Relaxed structures from a DFT study of an adlayer of NiCp on Ni/Si-terminated NiSi(010) (axes b < a < c)

They can include metastable forms and reference structures, such as a clean host or a free molecule. Learned potentials proposed many of the starting structures, and made any amorphous part.

A slab (C15H15Ni43Si40), relaxed in rev-vdW-DF2 with the first 32 atoms held:
113
Lattice="11.2008 0 0 -5.6004 10.3126 0 0 0 25" pbc="T T F"
Ni 1.742 0.04 6
Ni 7.342 0.04 6
Si -0.473 0.931 6
Si 5.128 0.931 6
Ni 1.058 2.618 6
Ni 6.659 2.618 6
Si 3.273 3.509 6
Si 8.873 3.509 6
Ni 1.742 5.196 6
Ni 7.343 5.196 6
Si -0.473 6.087 6
Si 5.128 6.087 6
Ni 1.058 7.774 6
Ni 6.659 7.774 6
Si -2.328 8.666 6
Si 3.273 8.666 6
Si 2.328 1.647 7.682
Si 7.928 1.647 7.682
Ni -1.058 2.538 7.682
Ni 4.542 2.538 7.682
Si 0.473 4.225 7.682
Si 6.073 4.225 7.682
Ni -1.742 5.117 7.682
Ni 3.858 5.117 7.682
Si -3.273 6.803 7.682
Si 2.328 6.803 7.682
Ni -1.058 7.695 7.682
Ni 4.542 7.695 7.682
Si 0.473 9.382 7.682
Si 6.073 9.382 7.682
Ni -1.742 10.273 7.682
Ni 3.858 10.273 7.682
Ni 1.776 0.032 9.335
Ni 7.328 0.04 9.341
Si -0.397 0.949 9.291
Si 8.853 3.546 9.322
Si -0.453 6.115 9.341
Si 5.151 6.11 9.329
Ni 1.045 7.79 9.346
Si 3.24 8.626 9.312
Si 5.125 0.947 9.36
Ni 1.089 2.64 9.4
Ni 6.641 2.641 9.375
Si 3.265 3.466 9.38
Ni 1.747 5.198 9.355
Ni 7.331 5.22 9.376
Ni 6.677 7.804 9.391
Si -2.296 8.665 9.374
Ni 3.86 10.267 10.81
Si 8.018 1.672 10.933
Ni -1.028 2.589 10.943
Ni 3.848 5.106 10.948
Si 6.011 4.256 11.047
Ni -1.708 5.152 10.965
Si 2.339 6.8 11.014
Ni 4.523 7.675 10.996
Si 2.209 1.438 11.111
Ni 4.509 2.548 11.109
Si 0.493 4.267 11.08
Si -3.245 6.819 11.053
Ni -1.077 7.696 11.124
Si 0.51 9.331 11.057
Si 6.03 9.45 11.053
Ni -1.677 10.244 11.055
Ni 7.525 0.092 12.492
Ni 6.795 2.688 12.467
Ni 6.597 7.809 12.489
Si 5.443 0.933 12.561
Si 10.448 0.969 12.637
Ni 1.024 2.596 12.562
Si 8.904 3.502 12.632
Ni 7.356 5.239 12.554
Ni 1.742 5.29 12.617
Ni 1.107 7.791 12.588
Si 3.256 8.606 12.641
Si 5.168 6.033 12.711
Si -2.492 8.751 12.685
Si 3.242 3.637 12.829
Si -0.43 6.057 12.771
Ni 1.287 0.012 12.997
Ni 3.37 1.402 13.134
Ni -1.871 5.025 14.17
Ni 3.681 5.32 14.227
C -2.221 9.117 14.581
C 4.011 0.157 14.791
C -3.702 9.387 14.82
H -4.424 8.596 15.032
H 5.053 0.252 15.1
C 1.708 0.441 15.085
C 3.008 1.109 15.111
H -1.77 8.306 15.167
H 0.791 0.893 15.462
H 6.892 4.291 15.533
H 3.603 7.939 15.523
H 3.19 2.059 15.611
H 8.969 2.573 15.642
H 1.366 6.435 15.586
C 7.926 4.564 15.726
C 3.553 6.872 15.727
C 9.032 3.652 15.766
C 2.376 6.083 15.768
C -2.772 5.877 15.937
C -0.983 4.405 15.995
C 4.67 6.009 15.972
H 5.71 6.316 16.016
H -3.354 6.793 15.975
H 0.022 4.005 16.076
C 2.759 4.733 16.057
C -1.356 5.784 16.092
H 2.083 3.89 16.164
C 4.177 4.689 16.199
H -0.683 6.614 16.296
H 4.773 3.812 16.444

A slab (C15H15Ni43Si40), relaxed in rev-vdW-DF2 with the first 32 atoms held:
113
Lattice="11.2008 0 0 -5.6004 10.3126 0 0 0 25" pbc="T T F"
Ni 1.742 0.04 6
Ni 7.342 0.04 6
Si -0.473 0.931 6
Si 5.128 0.931 6
Ni 1.058 2.618 6
Ni 6.659 2.618 6
Si 3.273 3.509 6
Si 8.873 3.509 6
Ni 1.742 5.196 6
Ni 7.343 5.196 6
Si -0.473 6.087 6
Si 5.128 6.087 6
Ni 1.058 7.774 6
Ni 6.659 7.774 6
Si -2.328 8.666 6
Si 3.273 8.666 6
Si 2.328 1.647 7.682
Si 7.928 1.647 7.682
Ni -1.058 2.538 7.682
Ni 4.542 2.538 7.682
Si 0.473 4.225 7.682
Si 6.073 4.225 7.682
Ni -1.742 5.117 7.682
Ni 3.858 5.117 7.682
Si -3.273 6.803 7.682
Si 2.328 6.803 7.682
Ni -1.058 7.695 7.682
Ni 4.542 7.695 7.682
Si 0.473 9.382 7.682
Si 6.073 9.382 7.682
Ni -1.742 10.273 7.682
Ni 3.858 10.273 7.682
Ni 1.771 0.033 9.335
Ni 7.331 0.049 9.342
Si -0.409 0.94 9.297
Si 8.86 3.57 9.322
Ni 1.755 5.195 9.342
Si 5.149 6.099 9.334
Ni 1.044 7.793 9.346
Si 3.239 8.642 9.318
Si 5.123 0.947 9.358
Ni 1.096 2.633 9.397
Ni 6.641 2.638 9.357
Si 3.273 3.461 9.383
Ni 7.332 5.221 9.393
Si -0.465 6.106 9.364
Ni 6.674 7.803 9.395
Si -2.299 8.669 9.369
Si 8.002 1.689 10.939
Ni -1.026 2.592 10.9
Ni 3.859 10.282 10.862
Si 6.012 4.217 11.049
Ni 3.848 5.094 10.966
Si 2.332 6.79 11.011
Ni 4.514 7.671 10.97
Si 6.008 9.464 11.044
Si 2.188 1.406 11.125
Ni 4.511 2.529 11.127
Si 0.522 4.249 11.074
Ni -1.681 5.162 11.065
Si -3.227 6.839 11.051
Ni -1.07 7.725 11.124
Si 0.542 9.35 11.075
Ni -1.671 10.243 11.051
Ni 6.782 2.679 12.545
Ni 7.344 5.241 12.497
Ni 6.565 7.809 12.459
Ni 7.555 0.126 12.565
Si 5.438 0.904 12.57
Ni 1.033 2.596 12.571
Si 8.894 3.538 12.635
Ni 1.762 5.271 12.64
Ni 1.139 7.816 12.604
Si 3.276 8.606 12.619
Si 10.321 1.121 12.739
Si 5.163 6.022 12.707
Si -0.342 6.102 12.704
Si -2.553 8.791 12.679
Si 3.25 3.604 12.852
Ni 1.188 0.044 12.995
Ni 3.357 1.364 13.142
Ni 8.707 1.903 14.172
Ni 3.7 5.296 14.235
C -2.329 9.088 14.593
C 3.916 0.119 14.824
C -3.811 9.376 14.813
H -4.532 8.585 15.025
H 4.954 0.202 15.141
C 1.61 0.431 15.075
C 2.92 1.087 15.113
H -1.904 8.256 15.172
H 0.704 0.897 15.455
H 4.064 7.878 15.496
H 3.095 2.038 15.613
H 6.172 2.358 15.569
H 1.602 6.779 15.627
C 7.216 2.111 15.744
C 3.838 6.837 15.718
H 1.643 10.169 15.68
C 7.78 0.796 15.787
C 2.544 6.262 15.792
C 8.27 3.049 15.932
H 8.17 4.132 15.931
C 9.181 0.925 16.009
C 4.802 5.797 15.959
H 5.883 5.92 15.977
H 9.882 0.1 16.111
C 9.492 2.32 16.09
C 2.696 4.869 16.078
H 1.882 4.155 16.188
C 4.091 4.587 16.206
H -0.729 2.757 16.267
H 4.537 3.628 16.458

A slab (C15H15Ni43Si40), relaxed in rev-vdW-DF2 with the first 32 atoms held:
113
Lattice="11.2008 0 0 -5.6004 10.3126 0 0 0 25" pbc="T T F"
Ni 1.742 0.04 6
Ni 7.342 0.04 6
Si -0.473 0.931 6
Si 5.128 0.931 6
Ni 1.058 2.618 6
Ni 6.659 2.618 6
Si 3.273 3.509 6
Si 8.873 3.509 6
Ni 1.742 5.196 6
Ni 7.343 5.196 6
Si -0.473 6.087 6
Si 5.128 6.087 6
Ni 1.058 7.774 6
Ni 6.659 7.774 6
Si -2.328 8.666 6
Si 3.273 8.666 6
Si 2.328 1.647 7.682
Si 7.928 1.647 7.682
Ni -1.058 2.538 7.682
Ni 4.542 2.538 7.682
Si 0.473 4.225 7.682
Si 6.073 4.225 7.682
Ni -1.742 5.117 7.682
Ni 3.858 5.117 7.682
Si -3.273 6.803 7.682
Si 2.328 6.803 7.682
Ni -1.058 7.695 7.682
Ni 4.542 7.695 7.682
Si 0.473 9.382 7.682
Si 6.073 9.382 7.682
Ni -1.742 10.273 7.682
Ni 3.858 10.273 7.682
Ni 7.343 0.026 9.345
Ni 6.623 2.618 9.322
Si 8.79 3.509 9.254
Ni 1.771 5.197 9.33
Si -0.424 6.124 9.301
Ni 1.757 0.051 9.37
Si -0.438 0.899 9.353
Si 5.11 0.938 9.37
Ni 1.08 2.637 9.398
Si 3.289 3.501 9.36
Ni 7.319 5.233 9.365
Si 5.127 6.115 9.354
Ni 1.086 7.797 9.435
Ni 6.655 7.812 9.373
Si 3.281 8.636 9.388
Si -2.313 8.701 9.353
Ni -1.097 2.57 10.849
Ni -1.757 5.126 10.823
Si 7.944 1.635 10.961
Si 6.122 4.151 11.039
Si 0.422 4.332 11.025
Ni 3.924 5.068 11.036
Si -3.225 6.887 11.009
Ni -1.059 7.731 11.036
Ni 3.86 10.244 11.027
Ni 3.884 0.005 11.093
Si 2.313 1.611 11.093
Ni 4.521 2.549 11.105
Si 2.19 6.541 11.136
Ni 4.536 7.662 11.097
Si 0.511 9.42 11.104
Si 6.069 9.396 11.073
Ni 0.955 2.692 12.424
Ni 7.521 5.223 12.478
Si 5.426 6.002 12.547
Ni 6.763 2.641 12.605
Si 8.902 3.452 12.613
Ni 0.95 7.697 12.561
Ni 1.619 0.158 12.745
Ni 7.39 0.178 12.662
Si 5.248 0.961 12.694
Si 3.066 3.596 12.654
Si -0.777 6.054 12.672
Ni 6.752 7.779 12.718
Si 2.996 8.644 12.654
Si -2.333 8.753 12.662
Si 10.439 1.274 12.793
Ni 1.246 5.138 13.05
Ni 3.365 6.463 13.168
Ni 5.006 9.373 13.183
Ni 8.736 1.889 14.224
C 3.352 3.868 14.568
C -2.481 8.697 14.603
C -3.749 7.875 14.657
C 1.875 4.143 14.827
C 3.998 5.211 14.811
C 6.315 8.757 14.836
C -2.967 10.103 14.778
H 3.3 0.646 14.887
C -4.348 10.124 14.942
H 1.158 3.349 15.036
H 7.471 6.851 15.033
H 3.797 3.031 15.128
H 5.044 5.293 15.112
C 1.698 5.506 15.127
C 3.001 6.165 15.15
H -1.625 8.363 15.204
H 0.67 0.672 15.262
H 5.42 8.429 15.377
H 0.79 5.959 15.523
H 6.322 2.812 15.618
H 6.876 0.163 15.697
H 3.18 7.115 15.655
C 7.595 0.969 15.827
C 7.301 2.371 15.787
C 8.515 3.082 16.005
H 8.631 4.163 16.019
C 8.987 0.818 16.081
C 9.563 2.125 16.177
H 3.916 10.187 16.183
H -0.599 2.356 16.399

A slab (C20H20Ni44Si40), relaxed in rev-vdW-DF2 with the first 32 atoms held:
124
Lattice="11.2008 0 0 -5.6004 10.3126 0 0 0 25" pbc="T T F"
Ni 1.742 0.04 6
Ni 7.342 0.04 6
Si -0.473 0.931 6
Si 5.128 0.931 6
Ni 1.058 2.618 6
Ni 6.659 2.618 6
Si 3.273 3.509 6
Si 8.873 3.509 6
Ni 1.742 5.196 6
Ni 7.343 5.196 6
Si -0.473 6.087 6
Si 5.128 6.087 6
Ni 1.058 7.774 6
Ni 6.659 7.774 6
Si -2.328 8.666 6
Si 3.273 8.666 6
Si 2.328 1.647 7.682
Si 7.928 1.647 7.682
Ni -1.058 2.538 7.682
Ni 4.542 2.538 7.682
Si 0.473 4.225 7.682
Si 6.073 4.225 7.682
Ni -1.742 5.117 7.682
Ni 3.858 5.117 7.682
Si -3.273 6.803 7.682
Si 2.328 6.803 7.682
Ni -1.058 7.695 7.682
Ni 4.542 7.695 7.682
Si 0.473 9.382 7.682
Si 6.073 9.382 7.682
Ni -1.742 10.273 7.682
Ni 3.858 10.273 7.682
Si 8.853 3.451 9.331
Ni 7.337 5.183 9.332
Si -0.425 6.121 9.289
Ni 6.636 7.792 9.34
Si -2.329 8.668 9.326
Si 3.271 8.692 9.348
Ni 1.744 0.039 9.37
Ni 7.329 0.053 9.362
Si -0.454 0.898 9.389
Si 5.094 0.99 9.375
Ni 1.072 2.623 9.39
Ni 6.651 2.634 9.398
Si 3.299 3.546 9.404
Ni 1.762 5.227 9.361
Si 5.107 6.101 9.379
Ni 1.066 7.803 9.351
Ni -1.728 5.091 10.832
Si -3.222 6.805 10.894
Si 7.998 1.628 11.029
Si 0.426 4.272 10.987
Ni -1.109 7.645 11.024
Ni 4.486 7.721 11.006
Si 0.4 9.37 10.975
Ni -1.775 10.246 11.003
Si 2.343 1.602 11.061
Ni -1.053 2.515 11.062
Ni 4.508 2.602 11.148
Si 6.087 4.298 11.083
Si 2.284 6.809 11.079
Si -4.952 9.26 11.146
Ni 3.913 10.239 11.139
Ni 3.933 5.173 11.151
Ni 7.249 0.102 12.528
Ni 1.089 2.716 12.464
Ni 6.721 2.67 12.484
Ni 7.529 5.315 12.541
Ni 1.589 5.273 12.612
Si 5.618 6.45 12.618
Ni 0.854 7.832 12.649
Si -0.355 0.975 12.69
Si 5.158 0.967 12.651
Si 8.86 3.496 12.689
Si 3.178 3.618 12.733
Si -0.603 5.961 12.73
Si 3.017 8.72 12.71
Ni 1.836 0.038 12.801
Ni -3.642 7.873 12.787
Si -1.572 8.921 12.985
Ni 5.232 8.735 13.191
Ni 3.472 6.62 13.302
Ni -1.847 4.943 14.303
Ni -0.069 9.895 14.386
C 3.585 3.9 14.636
C -0.404 0.853 14.666
C 1.093 0.964 14.758
H 5.843 3.624 14.756
H 1.614 1.912 14.877
C 4.982 4.266 14.946
C 2.822 5.191 14.852
C 4.916 9.733 14.989
C -3.959 9.999 14.954
H 10.199 1.634 15.145
H 1.751 5.206 15.059
C 6.141 9.042 15.089
H 3.205 3.036 15.208
C 5.053 5.575 15.329
C 3.733 6.186 15.294
H -2.938 9.794 15.266
H 3.979 9.378 15.411
H 8.108 0.366 15.481
H 6.272 8.059 15.537
H 5.966 6.11 15.575
C 7.106 0.077 15.779
H -0.021 6.505 15.783
H 3.468 7.092 15.84
H 6.075 2.059 15.862
H 0.246 3.808 15.934
C -0.827 5.789 15.921
C 6.026 0.982 15.969
C -0.685 4.368 15.991
H 1.61 8.152 15.999
C 1.029 9.069 16.048
C -2.218 6.107 16.069
H -2.652 7.104 16.052
C -1.986 3.816 16.166
C 8.277 4.886 16.223
C 4.878 0.233 16.349
H 8.963 2.765 16.285
H 7.212 4.763 16.386
C -0.35 9.169 16.401
H 3.907 0.648 16.608
H -0.992 8.349 16.703

A slab (C20H20Ni44Si40), relaxed in rev-vdW-DF2 with the first 32 atoms held:
124
Lattice="11.2008 0 0 -5.6004 10.3126 0 0 0 25" pbc="T T F"
Ni 1.742 0.04 6
Ni 7.342 0.04 6
Si -0.473 0.931 6
Si 5.128 0.931 6
Ni 1.058 2.618 6
Ni 6.659 2.618 6
Si 3.273 3.509 6
Si 8.873 3.509 6
Ni 1.742 5.196 6
Ni 7.343 5.196 6
Si -0.473 6.087 6
Si 5.128 6.087 6
Ni 1.058 7.774 6
Ni 6.659 7.774 6
Si -2.328 8.666 6
Si 3.273 8.666 6
Si 2.328 1.647 7.682
Si 7.928 1.647 7.682
Ni -1.058 2.538 7.682
Ni 4.542 2.538 7.682
Si 0.473 4.225 7.682
Si 6.073 4.225 7.682
Ni -1.742 5.117 7.682
Ni 3.858 5.117 7.682
Si -3.273 6.803 7.682
Si 2.328 6.803 7.682
Ni -1.058 7.695 7.682
Ni 4.542 7.695 7.682
Si 0.473 9.382 7.682
Si 6.073 9.382 7.682
Ni -1.742 10.273 7.682
Ni 3.858 10.273 7.682
Si 8.864 3.449 9.339
Ni 7.341 5.185 9.331
Si -0.416 6.114 9.283
Ni 6.629 7.795 9.341
Si -2.339 8.674 9.313
Ni 1.739 0.045 9.37
Ni 7.338 0.053 9.363
Si -0.458 0.911 9.397
Si 5.106 0.99 9.364
Ni 1.068 2.637 9.403
Ni 6.663 2.635 9.4
Si 3.281 3.538 9.382
Ni 1.756 5.229 9.35
Si 5.117 6.097 9.359
Ni 1.074 7.795 9.365
Si 3.267 8.688 9.35
Ni -1.729 5.1 10.828
Si -3.218 6.819 10.89
Si 8.018 1.633 11.034
Si 0.443 4.334 11.048
Ni -1.106 7.65 10.986
Ni 4.479 7.703 10.992
Si 0.406 9.367 10.962
Ni -1.771 10.248 10.992
Si 2.347 1.599 11.056
Ni -1.039 2.536 11.084
Ni 4.52 2.607 11.114
Si 6.081 4.306 11.078
Ni 3.904 5.149 11.076
Si -4.951 9.261 11.148
Si 2.198 6.702 11.153
Ni 3.928 10.242 11.158
Ni 1.114 2.724 12.444
Ni 7.254 0.095 12.519
Ni 6.728 2.682 12.474
Ni 7.525 5.314 12.523
Si 5.172 0.978 12.6
Si 5.678 6.502 12.586
Si -0.32 0.996 12.72
Si 8.868 3.51 12.711
Si 3.2 3.643 12.693
Ni 0.805 7.849 12.667
Si 2.995 8.684 12.657
Ni 1.855 0.044 12.822
Si -0.722 6.002 12.765
Ni -3.642 7.901 12.787
Ni 1.473 5.266 12.884
Si -1.552 8.913 12.974
Ni 3.571 6.559 13.192
Ni 5.191 8.796 13.164
Ni -1.991 5.004 14.346
Ni -0.096 9.962 14.37
C 3.463 3.934 14.601
C -0.324 0.877 14.704
C 1.178 0.804 14.815
C 2.01 4.325 14.785
C 4.187 5.227 14.823
H 1.82 1.663 14.986
H 1.205 3.615 14.96
H 5.258 5.268 15.004
C -4.035 9.782 15.003
C 4.831 9.788 14.975
C 1.928 5.7 15.051
C 5.959 8.953 15.1
H -0.835 1.703 15.215
H 3.827 3.08 15.191
C 3.272 6.251 15.155
H 1.033 6.238 15.345
H -3.048 9.458 15.321
H 3.831 9.529 15.31
H 8.024 0.57 15.518
H 5.974 2.277 15.475
H 5.95 7.95 15.524
H 3.514 7.183 15.668
C 7.003 0.317 15.785
C 5.912 1.231 15.768
H 6.752 4.607 15.935
H -3.341 7.09 15.852
C 7.806 4.851 16.009
C -2.816 6.148 15.976
C -1.404 5.996 16.128
C 4.739 0.528 16.175
C 8.853 3.898 16.181
H -0.687 6.809 16.151
C 0.91 9.357 16.205
H 3.745 0.952 16.298
H 8.716 2.824 16.272
C -1.115 4.604 16.268
H 1.501 8.454 16.342
C -0.489 9.491 16.45
H -0.138 4.171 16.459
H -1.155 8.719 16.826

A slab (C20H20Ni44Si40), relaxed in rev-vdW-DF2 with the first 32 atoms held:
124
Lattice="11.2008 0 0 -5.6004 10.3126 0 0 0 25" pbc="T T F"
Ni 1.742 0.04 6
Ni 7.342 0.04 6
Si -0.473 0.931 6
Si 5.128 0.931 6
Ni 1.058 2.618 6
Ni 6.659 2.618 6
Si 3.273 3.509 6
Si 8.873 3.509 6
Ni 1.742 5.196 6
Ni 7.343 5.196 6
Si -0.473 6.087 6
Si 5.128 6.087 6
Ni 1.058 7.774 6
Ni 6.659 7.774 6
Si -2.328 8.666 6
Si 3.273 8.666 6
Si 2.328 1.647 7.682
Si 7.928 1.647 7.682
Ni -1.058 2.538 7.682
Ni 4.542 2.538 7.682
Si 0.473 4.225 7.682
Si 6.073 4.225 7.682
Ni -1.742 5.117 7.682
Ni 3.858 5.117 7.682
Si -3.273 6.803 7.682
Si 2.328 6.803 7.682
Ni -1.058 7.695 7.682
Ni 4.542 7.695 7.682
Si 0.473 9.382 7.682
Si 6.073 9.382 7.682
Ni -1.742 10.273 7.682
Ni 3.858 10.273 7.682
Ni 1.77 0.028 9.341
Si -0.416 0.958 9.306
Si 3.229 3.457 9.338
Si 5.19 6.148 9.295
Ni 1.035 7.781 9.344
Si 3.252 8.63 9.314
Ni 7.323 0.032 9.351
Si 5.117 0.932 9.369
Ni 1.053 2.642 9.385
Ni 6.662 2.633 9.369
Si 8.916 3.545 9.385
Ni 1.723 5.204 9.355
Ni 7.373 5.214 9.36
Si -0.495 6.11 9.387
Ni 6.689 7.823 9.399
Si -2.278 8.656 9.415
Ni 3.854 5.132 10.807
Ni 3.864 10.255 10.819
Si 8.024 1.66 10.933
Si 2.25 1.51 11.047
Ni 4.518 2.546 11.026
Si 5.991 4.28 10.975
Si -3.265 6.778 11.033
Si 2.383 6.861 10.964
Si 0.47 9.322 11.038
Ni -1.035 2.549 11.095
Si 0.53 4.209 11.092
Ni -1.678 5.128 11.12
Ni 4.527 7.71 11.052
Si 6.043 9.453 11.078
Ni -1.72 10.231 11.11
Ni -1.071 7.68 11.169
Ni 6.745 2.703 12.389
Ni 7.445 0.078 12.458
Si 5.413 0.949 12.539
Ni 1.918 5.307 12.509
Ni 6.621 7.796 12.519
Ni 1.064 2.558 12.569
Ni 7.219 5.192 12.602
Ni 1.195 7.814 12.568
Si 10.454 0.878 12.744
Si 8.848 3.514 12.713
Si 5.074 6.05 12.663
Si 3.396 3.701 12.752
Si -0.198 5.958 12.771
Si 3.338 8.704 12.776
Ni 1.373 0.048 12.926
Si -2.397 8.939 12.969
Ni 3.371 1.528 13.091
Ni -2.306 6.756 13.193
Ni 9.098 0.02 14.343
Ni 3.798 5.23 14.291
C -1.859 4.141 14.462
C -0.666 5.09 14.514
C 8.139 5.056 14.611
C -2.179 9.552 14.835
C 3.898 0.66 14.926
H 7.161 4.633 14.859
C -3.69 9.68 14.912
C 1.564 0.727 14.985
C 2.779 1.525 15.027
H 0.235 4.691 14.996
C -1.214 6.383 15.021
C -2.622 6.318 15.141
H 0.583 1.109 15.249
H -4.36 8.854 15.15
H 4.882 0.93 15.304
H 7.587 2.266 15.329
H -1.803 3.394 15.257
H 2.804 2.548 15.38
H -0.585 7.192 15.393
H 0.836 10.141 15.546
H -3.256 7.051 15.638
H 4.457 7.652 15.584
H -1.715 8.864 15.552
C 8.075 1.359 15.675
H 1.872 6.794 15.667
C 7.46 0.085 15.795
C 4.114 6.647 15.811
C 2.761 6.201 15.862
C 9.442 1.212 16.078
C 4.956 5.524 16.086
H -1.021 2.005 16.167
C 2.775 4.805 16.151
H 6.037 5.553 16.169
H 1.893 4.181 16.281
C 4.134 4.389 16.296
C 2.828 9.479 16.276
C 4.06 10.164 16.442
H 4.483 3.389 16.543
H 2.641 8.444 16.518
H 4.987 9.746 16.829

A slab (C20H20Ni44Si40), relaxed in rev-vdW-DF2 with the first 32 atoms held:
124
Lattice="11.2008 0 0 -5.6004 10.3126 0 0 0 25" pbc="T T F"
Ni 1.742 0.04 6
Ni 7.342 0.04 6
Si -0.473 0.931 6
Si 5.128 0.931 6
Ni 1.058 2.618 6
Ni 6.659 2.618 6
Si 3.273 3.509 6
Si 8.873 3.509 6
Ni 1.742 5.196 6
Ni 7.343 5.196 6
Si -0.473 6.087 6
Si 5.128 6.087 6
Ni 1.058 7.774 6
Ni 6.659 7.774 6
Si -2.328 8.666 6
Si 3.273 8.666 6
Si 2.328 1.647 7.682
Si 7.928 1.647 7.682
Ni -1.058 2.538 7.682
Ni 4.542 2.538 7.682
Si 0.473 4.225 7.682
Si 6.073 4.225 7.682
Ni -1.742 5.117 7.682
Ni 3.858 5.117 7.682
Si -3.273 6.803 7.682
Si 2.328 6.803 7.682
Ni -1.058 7.695 7.682
Ni 4.542 7.695 7.682
Si 0.473 9.382 7.682
Si 6.073 9.382 7.682
Ni -1.742 10.273 7.682
Ni 3.858 10.273 7.682
Si 8.863 3.455 9.339
Ni 7.338 5.18 9.334
Si -0.423 6.12 9.294
Ni 6.628 7.791 9.338
Si -2.332 8.673 9.319
Si 3.269 8.688 9.35
Ni 1.743 0.041 9.367
Ni 7.335 0.051 9.361
Si -0.456 0.908 9.395
Si 5.101 0.984 9.368
Ni 1.069 2.633 9.395
Ni 6.658 2.633 9.394
Si 3.289 3.542 9.39
Ni 1.759 5.229 9.356
Si 5.101 6.096 9.379
Ni 1.069 7.797 9.356
Ni -1.72 5.1 10.845
Si -3.221 6.806 10.878
Si 8.012 1.634 11.022
Si 0.448 4.307 11.03
Ni -1.119 7.653 11.02
Ni 4.481 7.713 11.002
Si 0.406 9.367 10.967
Ni -1.772 10.243 11.009
Si 2.339 1.59 11.052
Ni -1.051 2.534 11.073
Ni 4.524 2.588 11.116
Si 6.073 4.3 11.077
Ni 3.904 5.153 11.125
Si 2.239 6.763 11.125
Si -4.954 9.267 11.143
Ni 3.921 10.237 11.147
Ni 1.078 2.689 12.441
Ni 7.269 0.099 12.513
Ni 6.736 2.679 12.474
Ni 7.514 5.314 12.516
Si 5.186 0.968 12.621
Si 5.674 6.507 12.602
Si -0.386 0.989 12.724
Si 8.873 3.518 12.715
Si 3.166 3.577 12.671
Si -0.6 5.987 12.744
Ni 0.832 7.866 12.666
Si 3.017 8.698 12.698
Ni 1.809 0.061 12.825
Ni 1.596 5.24 12.773
Ni -3.613 7.912 12.757
Si -1.533 8.931 13.001
Ni 3.559 6.611 13.24
Ni 5.23 8.782 13.186
Ni -1.947 5.064 14.294
Ni -0.035 9.933 14.386
C -0.442 0.871 14.703
C 3.409 3.694 14.664
C 1.056 0.961 14.804
C 2.147 4.492 14.784
H 5.538 4.348 14.947
H 1.588 1.894 14.959
H 3.47 2.663 15.032
H 1.17 4.073 15.023
C 4.483 4.614 14.975
C 2.525 5.839 15.041
C 4.861 9.747 15.004
C -4.012 9.988 14.984
C 6.077 9.04 15.103
H 10.169 1.652 15.2
C 3.967 5.901 15.192
H 8.07 0.759 15.338
H 1.834 6.619 15.347
H -2.993 9.769 15.294
H 3.907 9.402 15.395
H 6.205 8.044 15.528
H 5.838 2.228 15.605
H 4.517 6.736 15.624
C 7.112 0.387 15.689
H -2.43 7.536 15.705
C 5.928 1.168 15.828
H 6.822 5.682 15.844
C 7.886 5.491 15.935
C -2.291 6.472 15.873
C -1.034 5.806 16.049
C 8.498 4.218 16.138
H -0.061 6.285 16.073
H 1.902 8.533 16.128
C 1.203 9.364 16.09
H 7.981 3.267 16.235
C -1.29 4.414 16.223
C 4.889 0.32 16.312
H -0.55 3.645 16.427
C -0.167 9.322 16.476
H 3.881 0.634 16.573
H -0.695 8.457 16.866
